Relaxed structures from a DFT study of Cu vacancy in CuAl2 (I4/mcm)

They can include metastable forms and reference structures, such as a clean host or a free molecule. Learned potentials proposed many of the starting structures, and made any amorphous part.

A periodic cell (Al64Cu31), relaxed in r2SCAN:
95
Lattice="0 12.0034 0 -12.0034 0 0 -6.0017 6.0017 9.5986" pbc="T T T"
Al -4.007 0.942 0.014
Al -6.943 1.997 0.013
Al -0.963 2.041 0.002
Al -11.049 3.952 0
Al -8.042 5.039 0.002
Al -2.05 5.046 0
Al -9.954 6.956 0
Al -3.961 6.964 0.002
Al -0.955 8.051 0
Al -11.041 9.963 0.002
Al -5.06 10.007 0.013
Al -7.999 11.062 0.013
Cu -8.99 2.988 1.199
Cu -3.014 2.988 1.2
Cu -12.004 6.002 1.2
Cu -6.002 6.002 1.2
Cu -8.99 9.015 1.2
Cu -3.014 9.015 1.2
Cu -12.004 12.004 1.2
Al -11.041 2.041 2.398
Al -5.06 1.994 2.386
Al -6.952 3.948 2.405
Al -12.959 3.952 2.4
Al -9.954 5.046 2.4
Al -3.962 5.039 2.398
Al -8.043 6.964 2.398
Al -2.05 6.956 2.4
Al -11.048 8.051 2.4
Al -5.051 8.055 2.405
Al -12.966 9.963 2.397
Al -6.944 10.008 2.385
Al -9.949 11.053 2.405
Al -4.007 11.061 2.385
Al -7.996 12.946 2.385
Al -2.054 12.954 2.406
Cu -6.001 12.002 3.542
Cu -9.004 2.997 3.6
Cu -3.005 3.002 3.6
Cu -12.004 6.002 3.6
Cu -6.002 6.001 3.602
Cu -8.999 9.001 3.6
Cu -3 9.006 3.6
Cu -12.003 12.003 3.602
Al -5.056 3.942 4.799
Al -11.045 3.959 4.801
Al -14.046 5.043 4.801
Al -8.054 5.049 4.803
Al -9.961 6.96 4.801
Al -3.95 6.954 4.803
Al -12.962 8.043 4.8
Al -6.948 8.061 4.799
Al -11.051 9.952 4.803
Al -5.047 9.974 4.785
Al -8.031 11.049 4.786
Al -14.062 11.057 4.798
Al -9.944 12.949 4.799
Al -3.973 12.958 4.786
Al -6.957 14.032 4.786
Al -12.956 14.055 4.803
Cu -12.004 6.002 6.006
Cu -6.002 6.002 5.999
Cu -15.006 9.002 5.999
Cu -9.004 9.004 5.999
Cu -12.004 12.003 5.999
Cu -6.002 12.003 5.994
Cu -15.003 15.003 5.999
Cu -9.002 15.005 5.999
Al -9.974 5.047 7.213
Al -15.947 5.056 7.199
Al -8.061 6.947 7.199
Al -14.033 6.956 7.213
Al -11.049 8.031 7.213
Al -5.05 8.053 7.195
Al -12.949 9.944 7.199
Al -6.96 9.961 7.198
Al -15.963 11.045 7.198
Al -9.952 11.051 7.195
Al -14.055 12.956 7.195
Al -8.044 12.961 7.198
Al -5.044 14.046 7.198
Al -11.058 14.062 7.199
Al -12.958 15.975 7.213
Al -6.954 15.954 7.195
Cu -6.002 6.002 8.396
Cu -15.001 9.004 8.398
Cu -9.002 8.999 8.398
Cu -12.004 12.003 8.396
Cu -6.002 12.003 8.399
Cu -15.006 15.007 8.398
Cu -9.006 15.003 8.398
Cu -12.004 6.001 8.457
Al -15.953 6.953 9.593
Al -11.052 9.951 9.593
Al -12.955 14.056 9.593
Al -8.056 17.054 9.593

A periodic cell (Al64Cu31), relaxed in r2SCAN:
95
Lattice="0 12.0034 0 -12.0034 0 0 -6.0017 6.0017 9.5986" pbc="T T T"
Al -6.94 2.046 0.014
Al -8.054 5.033 0.004
Al -9.97 6.949 0.004
Al -3.972 6.977 0.019
Al -7.011 7.992 0.017
Al -0.953 8.064 0.014
Al -8.026 11.031 0.019
Cu -8.989 2.988 1.203
Cu -2.982 3.035 1.182
Cu -12.015 6.015 1.203
Cu -6.026 5.969 1.202
Cu -9.034 8.977 1.202
Al -3.483 9.439 1.175
Al -5.565 11.522 1.175
Cu -11.969 12.021 1.182
Al -5.003 1.992 2.364
Al -11.036 2.054 2.395
Al -6.944 3.902 2.406
Al -12.949 3.968 2.395
Al -9.979 5.024 2.399
Al -3.961 5.053 2.396
Al -8.089 6.915 2.432
Al -2.05 6.981 2.392
Al -11.101 8.059 2.406
Al -13.011 10 2.364
Al -9.951 11.042 2.396
Al -8.023 12.953 2.392
Al -2.016 12.987 2.353
Al -5.159 7.937 2.51
Al -7.065 9.844 2.51
Cu -3.737 11.267 2.923
Cu -9.002 2.994 3.611
Cu -2.987 3.004 3.589
Cu -6.028 5.929 3.615
Cu -12.009 6.001 3.611
Cu -9.073 8.976 3.615
Cu -3.019 8.951 3.551
Cu -11.999 12.016 3.588
Cu -6.052 11.985 3.551
Al -5.04 3.919 4.803
Al -11.026 3.977 4.806
Al -14.037 5.044 4.814
Al -8.063 5.038 4.82
Al -9.965 6.941 4.82
Al -3.94 6.932 4.806
Al -12.978 8.042 4.79
Al -6.967 8.036 4.804
Al -11.084 9.963 4.803
Al -5.041 9.963 4.777
Al -14.043 11.021 4.814
Al -8.071 11.064 4.806
Al -9.959 12.97 4.814
Al -3.983 12.964 4.814
Al -6.961 14.029 4.79
Al -12.93 14.076 4.8
Cu -11.992 6.009 6.025
Cu -5.99 5.995 5.99
Cu -15.004 8.986 5.991
Cu -9.008 9.014 5.99
Cu -12.015 12.024 5.989
Cu -6.017 12.003 5.991
Cu -14.983 14.992 5.989
Cu -8.994 15.015 6.026
Al -15.923 5.042 7.179
Al -14.028 6.965 7.217
Al -8.046 6.957 7.171
Al -11.066 8.081 7.182
Al -5.035 8.061 7.175
Al -12.965 9.969 7.193
Al -6.942 9.969 7.175
Al -15.987 11.02 7.195
Al -9.962 11.084 7.179
Al -14.084 12.923 7.165
Al -8.039 12.979 7.217
Al -5.034 14.042 7.193
Al -11.033 14.076 7.215
Al -6.923 15.94 7.182
Al -12.931 15.974 7.215
Al -9.981 5.022 7.295
Cu -5.94 6.025 8.366
Cu -15.001 9.009 8.398
Cu -8.978 9.063 8.366
Cu -12.013 12.026 8.395
Cu -5.994 12.006 8.398
Cu -14.98 14.994 8.396
Cu -11.996 6.042 8.456
Cu -8.962 15.01 8.456
Al -9.862 7.055 9.479
Al -7.948 17.145 9.479
Al -15.921 6.957 9.589
Al -6.933 8.07 9.561
Al -17.04 9.967 9.596
Al -11.035 9.964 9.583
Al -8.047 11.086 9.589
Al -17.042 15.971 9.583

A periodic cell (Al64Cu31), relaxed in r2SCAN:
95
Lattice="0 12.0034 0 -12.0034 0 0 -6.0017 6.0017 9.5986" pbc="T T T"
Al -0.956 2.033 0.01
Al -0.994 8.043 0.005
Al -4.878 9.832 0.04
Al -2.077 10.948 0.043
Cu -9.016 3.015 1.195
Cu -2.986 3.002 1.201
Cu -12.007 6.01 1.198
Cu -5.984 6.026 1.198
Cu -9.012 8.995 1.204
Cu -12.032 11.986 1.2
Al -5.899 11.959 1.232
Cu -3.862 10.874 2.29
Al -11.058 2.037 2.398
Al -5.038 2.159 2.442
Al -12.957 3.964 2.4
Al -6.984 4 2.397
Al -3.956 5.048 2.408
Al -9.954 5.064 2.404
Al -8.037 6.961 2.405
Al -2.042 6.978 2.386
Al -11.061 8.044 2.41
Al -4.952 8.069 2.379
Al -13.026 9.938 2.388
Al -9.987 11.03 2.399
Al -2.138 12.859 2.395
Al -8.125 12.985 2.421
Al -6.983 9.877 2.465
Cu -9.012 3.022 3.599
Cu -2.977 2.983 3.603
Cu -12.002 5.992 3.609
Cu -5.998 6.024 3.603
Cu -2.961 8.944 3.555
Cu -9.024 8.993 3.614
Cu -12.023 11.995 3.594
Cu -6.024 12.041 3.572
Al -4.974 10.009 4.665
Al -11.044 3.963 4.812
Al -5.039 3.965 4.812
Al -14.047 5.044 4.815
Al -8.046 5.056 4.802
Al -9.96 6.948 4.821
Al -3.946 6.956 4.793
Al -12.965 8.032 4.806
Al -6.918 8.091 4.81
Al -11.069 9.948 4.803
Al -14.079 11.017 4.759
Al -8.055 11.063 4.798
Al -3.962 12.948 4.785
Al -9.975 12.965 4.794
Al -12.948 14.045 4.792
Al -6.956 14.063 4.79
Cu -11.998 5.996 6.021
Cu -6.003 6.008 6.001
Cu -15.013 8.994 5.99
Cu -9.002 9.006 6
Cu -12.018 11.999 5.989
Cu -5.999 11.999 5.979
Cu -14.996 14.998 6.002
Cu -8.998 15.007 5.991
Al -9.962 5.018 7.231
Al -15.954 5.05 7.196
Al -8.056 6.95 7.193
Al -14.04 6.954 7.215
Al -5.055 8.045 7.195
Al -11.063 8.057 7.197
Al -12.974 9.964 7.189
Al -6.944 9.959 7.175
Al -15.972 11.037 7.167
Al -9.951 11.072 7.19
Al -14.055 12.945 7.188
Al -8.035 12.962 7.184
Al -11.029 14.048 7.199
Al -5.052 14.052 7.195
Al -12.932 15.948 7.224
Al -6.956 15.954 7.202
Cu -11.993 5.995 8.449
Cu -6.02 5.996 8.401
Cu -15.026 9.008 8.389
Cu -8.992 9.031 8.387
Cu -12.001 12.006 8.39
Cu -5.991 12 8.386
Cu -14.998 14.99 8.396
Cu -8.961 14.976 8.416
Al -9.854 6.991 9.53
Al -15.981 6.962 9.596
Al -12.981 8.114 9.572
Al -17.059 9.961 9.594
Al -11.033 9.979 9.597
Al -14.045 11.059 9.588
Al -8.041 11.059 9.59
Al -15.962 12.955 9.597
Al -9.938 12.998 9.595
Al -12.941 14.065 9.594
Al -17.062 15.955 9.59
Al -14.104 17.031 9.581

A periodic cell (Al64Cu31), relaxed in r2SCAN:
95
Lattice="0 12.0034 0 -12.0034 0 0 -6.0017 6.0017 9.5986" pbc="T T T"
Al -9.964 0.971 0.008
Al -6.973 2.068 0.004
Al -11.031 3.972 0.02
Al -5.034 3.951 0.015
Al -8.04 5.046 0.007
Al -2.025 5.056 0.008
Al -9.951 6.955 0.013
Al -6.997 8 0.012
Al -0.939 8.043 0.001
Al -11.045 9.966 0.013
Al -2.035 11.032 0.002
Al -8.089 11.051 0.007
Cu -9 3.015 1.211
Cu -2.971 3.018 1.213
Cu -11.989 6.009 1.216
Cu -5.988 6.002 1.213
Cu -8.999 9.005 1.222
Cu -2.983 8.995 1.201
Cu -12.007 12.011 1.208
Al -5.812 11.918 1.283
Al -11.04 2.049 2.409
Al -12.94 3.969 2.418
Al -6.967 3.981 2.414
Al -3.951 5.047 2.416
Al -9.95 5.061 2.419
Al -2.038 6.949 2.408
Al -8.045 6.952 2.429
Al -11.05 8.058 2.421
Al -5.004 8.063 2.401
Al -12.974 9.954 2.405
Al -9.977 11.04 2.418
Al -8.111 12.982 2.428
Al -2.011 12.996 2.403
Al -5.023 2.14 2.462
Al -6.986 9.898 2.49
Cu -9.007 3.025 3.611
Cu -2.97 2.997 3.622
Cu -11.996 6.006 3.618
Cu -5.989 6.022 3.613
Cu -9.019 8.999 3.63
Cu -2.974 8.982 3.602
Cu -12.024 12.008 3.609
Cu -6.057 12.054 3.612
Al -5.003 10.018 4.714
Al -11.031 3.976 4.813
Al -5.026 3.969 4.819
Al -14.03 5.041 4.832
Al -8.04 5.057 4.813
Al -3.933 6.948 4.81
Al -9.962 6.958 4.831
Al -12.956 8.036 4.83
Al -6.936 8.075 4.829
Al -11.061 9.959 4.814
Al -14.069 11.044 4.806
Al -8.071 11.073 4.826
Al -3.964 12.948 4.804
Al -9.972 12.973 4.807
Al -12.92 14.077 4.835
Al -6.954 14.075 4.812
Cu -11.996 6.002 6.032
Cu -5.992 6.012 6.009
Cu -15.011 8.999 6.001
Cu -9.002 9.008 6.017
Cu -12.014 11.998 6.009
Cu -6 12.007 6.008
Cu -14.993 14.995 6.019
Cu -8.989 15.008 6.002
Al -9.947 5.046 7.193
Al -15.942 5.051 7.209
Al -14.031 6.954 7.228
Al -8.034 6.964 7.216
Al -11.054 8.051 7.222
Al -5.044 8.055 7.206
Al -12.959 9.95 7.206
Al -6.938 9.963 7.194
Al -15.97 11.037 7.213
Al -9.954 11.063 7.207
Al -14.057 12.941 7.192
Al -8.037 12.957 7.201
Al -11.037 14.039 7.19
Al -5.042 14.049 7.21
Al -12.942 15.957 7.232
Al -6.934 15.959 7.198
Cu -5.994 6.002 8.405
Cu -15.004 9.005 8.403
Cu -8.982 9.037 8.4
Cu -12.001 11.994 8.407
Cu -5.99 12.005 8.41
Cu -15.002 14.996 8.412
Cu -8.965 14.995 8.392
Cu -11.976 5.987 8.473
Al -9.829 7.008 9.533
Al -11.03 15.791 9.503
Al -6.915 8.077 9.583
Al -9.943 12.95 9.595
